Relaxed structures from a DFT study of a free-standing (112) film of 10 cation layers cut from tetragonal (P42/nmc) Hf0.5Zr0.5O2; indexed on a 3.6 × 3.6 × 5.2 Å cell, Hf and Zr in alternate planes, bare

They can include metastable forms, forms that only their symmetry keeps from distorting, and reference structures, such as a clean host or a free molecule. Many lattices were held, and may come from another functional. Learned potentials proposed many of the starting structures, and made any amorphous part.

A film (10 Hf, 40 O and 10 Zr atoms), relaxed in r2SCAN+rVV10:
60
Lattice="5.0625 0 0 0 7.2434 0 0 0 31.7" pbc="T T F"
O 2.015 2.173 7.016
O 4.436 5.13 7.303
Zr 2.883 0.597 7.799
Hf 2.978 3.86 7.817
O 1.999 5.909 7.779
O 4.278 2.261 7.897
Zr 0.356 5.629 8.967
O 4.392 0.133 9.17
O 1.516 3.735 9.296
O 1.831 0.834 9.507
Hf 0.182 2.119 9.632
O 4.015 4.111 9.693
O 1.276 5.787 10.981
O 3.957 1.887 11.159
Zr 2.552 4.172 11.261
Hf 2.544 0.393 11.441
O 1.384 2.395 11.539
O 3.707 6.001 11.588
O 3.824 3.871 12.915
O 1.225 0.25 12.983
Zr 0.006 2.257 13.118
Hf 5.032 5.867 13.098
O 1.319 4.338 13.239
O 3.767 0.633 13.328
O 1.349 2.181 14.716
O 3.867 5.696 14.775
Hf 2.534 4.104 14.904
Zr 2.538 0.515 14.985
O 3.876 2.535 15.12
O 1.349 6.081 15.158
O 3.882 0.395 16.543
O 1.348 3.943 16.581
Zr 0.009 5.96 16.719
Hf 0.006 2.374 16.794
O 1.339 0.781 16.926
O 3.885 4.295 16.987
O 1.242 5.845 18.373
O 3.856 2.139 18.462
Hf 2.507 0.611 18.602
Zr 2.542 4.219 18.584
O 3.764 6.227 18.719
O 1.299 2.606 18.784
O 1.183 0.477 20.113
O 3.92 4.082 20.162
Hf 0.02 6.086 20.261
Zr 0.029 2.307 20.44
O 1.43 4.587 20.542
O 3.816 0.692 20.72
O 1.493 2.366 22.008
Hf 2.721 4.357 22.068
O 4.368 5.645 22.193
O 4.056 2.743 22.405
O 1.868 6.344 22.529
Zr 2.896 0.848 22.733
O 1.755 4.216 23.804
O 4.54 0.569 23.921
Hf 0.456 2.617 23.884
Zr 0.36 5.88 23.901
O 1.913 1.346 24.397
O 4.555 4.304 24.684

A film (10 Hf, 40 O and 10 Zr atoms), relaxed in r2SCAN+rVV10:
60
Lattice="5.0625 0 0 0 7.2434 0 0 0 31.7" pbc="T T F"
O 2.06 2.168 7.016
O 4.474 5.132 7.312
Zr 2.923 0.592 7.803
Hf 3.019 3.857 7.821
O 2.036 5.905 7.781
O 4.319 2.257 7.903
Zr 0.399 5.629 8.977
O 4.421 0.128 9.19
O 1.557 3.727 9.297
O 1.863 0.828 9.508
Hf 0.219 2.117 9.639
O 4.057 4.111 9.698
O 1.334 5.777 10.976
O 3.979 1.9 11.161
Zr 2.599 4.164 11.265
Hf 2.584 0.377 11.439
O 1.411 2.394 11.542
O 3.755 5.994 11.604
O 3.848 3.867 12.943
O 1.248 0.248 12.966
Zr 0.031 2.255 13.108
Hf 5.061 5.86 13.136
O 3.781 0.646 13.331
O 1.336 4.317 13.254
O 1.306 2.144 14.768
O 3.822 5.733 14.756
Hf 2.553 4.117 14.926
Zr 2.546 0.484 14.981
O 3.833 2.507 15.139
O 1.29 6.098 15.136
O 1.288 3.987 16.549
O 3.795 0.339 16.599
Hf 0.055 2.362 16.722
Zr 0.038 5.977 16.785
O 3.816 4.366 16.938
O 1.265 0.701 16.96
O 3.873 2.202 18.347
O 1.232 5.752 18.48
Hf 2.556 0.609 18.604
Zr 2.606 4.233 18.588
O 1.35 2.582 18.711
O 3.79 6.252 18.821
O 1.134 0.43 20.135
O 3.95 4.111 20.099
Zr 0.02 2.454 20.249
Hf 0.031 5.899 20.443
O 3.58 1.036 20.524
O 1.311 4.306 20.755
O 3.631 5.993 21.989
Zr 2.377 0.74 22.099
O 0.691 1.978 22.187
O 1.056 6.341 22.393
O 3.217 2.781 22.582
Hf 2.234 4.525 22.729
O 3.39 0.634 23.808
Hf 4.767 2.281 23.872
O 0.593 4.154 23.908
Zr 4.685 6.262 23.933
O 3.184 5.053 24.412
O 0.6 0.72 24.684

A film (10 Hf, 40 O and 10 Zr atoms), relaxed in r2SCAN+rVV10:
60
Lattice="5.0625 0 0 0 7.2434 0 0 0 30.7" pbc="T T F"
O 1.252 2.083 6.995
O 4.084 4.958 7.019
O 3.699 2.175 7.167
Zr 2.444 0.482 7.409
Hf 2.523 3.815 7.482
O 1.61 5.801 7.524
O 4.252 0.098 8.314
Hf 4.991 2.034 8.744
Zr 4.96 5.488 8.76
O 1.183 3.709 9.1
O 1.714 0.877 9.194
O 3.694 3.763 9.199
O 4.283 1.455 10.609
O 1.194 5.866 10.593
O 3.72 5.957 10.704
Zr 2.43 4.156 10.897
Hf 2.476 0.359 11.043
O 1.773 2.313 11.494
O 4.301 3.842 11.925
Hf 4.988 5.778 12.406
Zr 4.987 2.034 12.544
O 1.198 0.187 12.73
O 3.728 0.308 12.811
O 1.748 4.716 12.81
O 1.197 2.379 14.249
O 4.29 5.223 14.25
O 3.729 2.494 14.35
Zr 2.454 0.658 14.514
Hf 2.466 4.153 14.635
O 1.79 6.09 15.153
O 4.322 0.37 15.544
Hf 4.997 2.307 16.062
Zr 4.985 5.801 16.184
O 1.198 3.966 16.348
O 1.759 1.237 16.448
O 3.729 4.081 16.45
O 4.278 1.746 17.888
O 1.195 6.152 17.888
O 3.729 6.274 17.968
Zr 2.455 4.426 18.154
Hf 2.456 0.683 18.292
O 1.768 2.619 18.771
O 4.304 4.148 19.202
Hf 5.006 6.102 19.654
Zr 4.961 2.305 19.801
O 1.189 0.503 19.994
O 3.726 0.595 20.105
O 1.751 5.005 20.089
O 1.162 2.698 21.498
O 4.243 5.582 21.503
O 3.713 2.751 21.598
Zr 2.428 0.971 21.938
Hf 2.459 4.426 21.953
O 1.719 6.362 22.382
O 4.144 0.658 23.171
Hf 5.053 2.645 23.216
Zr 4.975 5.976 23.288
O 1.167 4.285 23.53
O 1.556 1.505 23.679
O 3.784 4.376 23.705
